Relaxed surfaces of Tc5OsN3 (R3m)

Miller indices refer to the conventional cell with roughly a = 2.8 Å, c = 44.3 Å. A slab's termination, or an adsorbate's site, needn't be the most stable one. Unless it was free, the lattice is the bulk crystal's, which may come from another functional.

A (0001) slab (6 N, 2 Os and 10 Tc atoms), relaxed in r2SCAN with the first 8 atoms held:
18
Lattice="2.7931 0 0 0 4.8378 0 0 0 29.2147" pbc="T T F"
Tc 0 1.613 11.445
Tc 1.397 4.032 11.445
Os 1.397 0.806 13.596
Os 0 3.225 13.596
Tc 0 1.613 15.748
Tc 1.397 4.032 15.748
N 1.397 0.806 17.1
N 0 3.225 17.1
N 0 4.683 7.598
Tc 1.397 3.63 8.522
Tc 0 1.402 8.673
N 0 3.197 10.11
N 1.397 0.786 10.166
Tc 1.397 4.049 18.532
Tc 0 1.611 18.551
Tc 0 3.269 20.578
Tc 1.397 0.811 20.663
N 0 1.706 21.683

A (0001) slab (3 N, 1 Os and 5 Tc atoms), relaxed in r2SCAN with the first 3 atoms held:
9
Lattice="2.7931 0 0 -1.3966 2.4189 0 0 0 27.7422" pbc="T T F"
Tc 1.397 0.806 12.857
N 0 0 14.209
Tc 1.397 0.806 15.636
N 0 0 7.406
Tc 1.397 0.806 8.493
Os 0 0 10.702
Tc 0 0 17.714
N 1.397 0.806 19.147
Tc 0 0 20.474
